Relaxed structures: P63/mmc Nd(0001) on P63mc AlN(0001)B

3 cells of Nd(0001) on 4 of AlN(0001)B, with [01-10] along [11-20]; the film is strained by −3.0% and −3.0% in the plane and +4.4% along its normal. The learned potential PET-MAD placed the film on the substrate, for up to three pairs of terminations. DFT then relaxed up to 6 Å on each side of the interface, with the rest of the substrate held and the rest of the film rigid, and the same atoms of each slab alone.

The interface (Al36N36Nd12), relaxed in r2SCAN+rVV10:
84
Lattice="6.2031 0 0 3.1016 5.3721 0 0 0 46.08" pbc="T T F"
N 3.1 5.369 6.58
Al 1.361 0.788 7.664
Al 4.839 0.787 7.663
Al 3.099 3.798 7.664
N 3.099 1.789 8.028
Al 6.2 3.582 8.29
N 6.2 1.818 8.497
N 4.672 4.463 8.499
N 7.728 4.463 8.498
Al 3.1 1.791 10.139
Al 6.202 1.767 10.363
Al 4.63 4.489 10.365
Al 7.775 4.49 10.365
N 1.576 0.911 10.889
N 4.624 0.911 10.889
N 3.1 3.551 10.889
N 6.202 3.581 10.906
Al 1.551 0.895 12.792
Al 4.652 0.895 12.792
Al 3.102 3.581 12.792
Al 6.203 3.581 12.792
N 3.102 1.791 13.38
N 6.203 1.791 13.38
N 4.652 4.477 13.38
N 7.754 4.477 13.38
Al 3.102 1.791 15.278
Al 6.203 1.791 15.278
Al 4.652 4.477 15.278
Al 7.754 4.477 15.278
N 1.551 0.895 15.866
N 4.652 0.895 15.866
N 3.102 3.581 15.866
N 6.203 3.581 15.866
Al 1.551 0.895 17.764
Al 4.652 0.895 17.764
Al 3.102 3.581 17.764
Al 6.203 3.581 17.764
N 3.102 1.791 18.352
N 6.203 1.791 18.352
N 4.652 4.477 18.352
N 7.754 4.477 18.352
Al 3.102 1.791 20.249
Al 6.203 1.791 20.249
Al 4.652 4.477 20.249
Al 7.754 4.477 20.249
N 1.551 0.895 20.838
N 4.652 0.895 20.838
N 3.102 3.581 20.838
N 6.203 3.581 20.838
Al 1.551 0.895 22.735
Al 4.652 0.895 22.735
Al 3.102 3.581 22.735
Al 6.203 3.581 22.735
N 3.106 1.793 23.344
N 6.202 1.787 23.326
N 4.649 4.477 23.325
N 7.754 4.477 23.332
Al 3.113 1.798 25.249
Al 6.205 1.77 25.214
Al 4.636 4.488 25.213
Al 7.753 4.477 25.23
N 1.558 0.899 25.804
N 4.662 0.883 25.841
N 3.096 3.597 25.842
N 6.187 3.571 25.77
Al 6.108 3.526 27.622
Al 1.605 0.926 27.698
Al 4.68 0.885 27.766
Al 3.108 3.616 27.765
N 3.133 1.811 28.277
N 6.248 1.796 28.347
N 4.683 4.513 28.349
Nd 6.748 3.897 30.403
Nd 0.46 0.24 30.452
Nd 3.551 2.103 30.644
Nd 6.746 2.086 33.441
Nd 3.666 0.217 33.603
Nd 3.704 3.876 33.65
Nd 5.558 0.374 36.565
Nd 2.457 2.165 36.565
Nd 5.558 3.955 36.565
Nd 1.418 0.371 39.539
Nd 4.52 2.162 39.539
Nd 7.621 3.953 39.539

The strained slab of P63/mmc Nd(0001) alone (Nd12), relaxed in r2SCAN+rVV10:
12
Lattice="6.2031 0 0 3.1016 5.3721 0 0 0 22.4" pbc="T T F"
Nd 8.165 3.655 6.744
Nd 1.971 0.1 6.775
Nd 5.081 1.877 6.792
Nd 4.035 0.079 9.671
Nd 7.132 1.889 9.682
Nd 4.019 3.674 9.66
Nd 5.985 0.323 12.729
Nd 2.884 2.114 12.729
Nd 5.985 3.905 12.729
Nd 1.845 0.321 15.704
Nd 4.946 2.111 15.704
Nd 8.048 3.902 15.704

The interface (Al36N36Nd12), relaxed in r2SCAN+rVV10:
84
Lattice="6.2031 0 0 3.1016 5.3721 0 0 0 46.08" pbc="T T F"
Al 1.517 0.88 6.808
Al 4.677 0.877 6.807
Al 3.097 3.615 6.807
N 3.099 1.79 7.029
N 6.198 1.747 7.061
N 4.606 4.501 7.063
N 7.786 4.497 7.062
Al 6.202 1.835 8.918
Al 4.692 4.454 8.918
Al 7.715 4.454 8.917
Al 3.101 1.791 9.04
N 1.55 0.896 9.53
N 4.652 0.895 9.531
N 3.101 3.581 9.531
N 6.204 3.58 9.578
Al 1.551 0.895 11.441
Al 4.652 0.895 11.441
Al 3.102 3.581 11.441
Al 6.203 3.581 11.441
N 3.102 1.791 12.03
N 6.203 1.791 12.03
N 4.652 4.477 12.03
N 7.754 4.477 12.03
Al 3.102 1.791 13.927
Al 6.203 1.791 13.927
Al 4.652 4.477 13.927
Al 7.754 4.477 13.927
N 1.551 0.895 14.516
N 4.652 0.895 14.516
N 3.102 3.581 14.516
N 6.203 3.581 14.516
Al 1.551 0.895 16.413
Al 4.652 0.895 16.413
Al 3.102 3.581 16.413
Al 6.203 3.581 16.413
N 3.102 1.791 17.002
N 6.203 1.791 17.002
N 4.652 4.477 17.002
N 7.754 4.477 17.002
Al 3.102 1.791 18.899
Al 6.203 1.791 18.899
Al 4.652 4.477 18.899
Al 7.754 4.477 18.899
N 1.551 0.895 19.487
N 4.652 0.895 19.487
N 3.102 3.581 19.487
N 6.203 3.581 19.487
Al 1.551 0.895 21.385
Al 4.652 0.895 21.385
Al 3.102 3.581 21.385
Al 6.203 3.581 21.385
N 3.102 1.791 21.973
N 6.203 1.791 21.973
N 4.652 4.477 21.973
N 7.754 4.477 21.973
Al 3.102 1.791 23.884
Al 6.203 1.786 23.863
Al 4.648 4.479 23.863
Al 7.758 4.479 23.864
N 1.542 0.89 24.461
N 4.661 0.89 24.461
N 3.102 3.592 24.461
N 6.203 3.581 24.458
Al 6.203 3.581 26.336
Al 1.536 0.887 26.36
Al 4.666 0.887 26.36
Al 3.101 3.598 26.36
N 3.101 1.791 26.824
N 6.203 1.79 27.04
N 4.652 4.477 27.039
N 7.754 4.477 27.036
Al 3.099 1.792 28.663
Nd 0.002 0.001 29.044
Nd 6.21 3.584 29.248
Nd 3.13 1.77 31.309
Nd 6.978 1.781 33.133
Nd 4.301 3.808 33.144
Nd 7.411 5.09 33.131
Nd 6.203 0.024 36.104
Nd 3.102 1.815 36.104
Nd 6.203 3.606 36.104
Nd 2.063 0.022 39.078
Nd 5.164 1.812 39.078
Nd 8.266 3.603 39.078
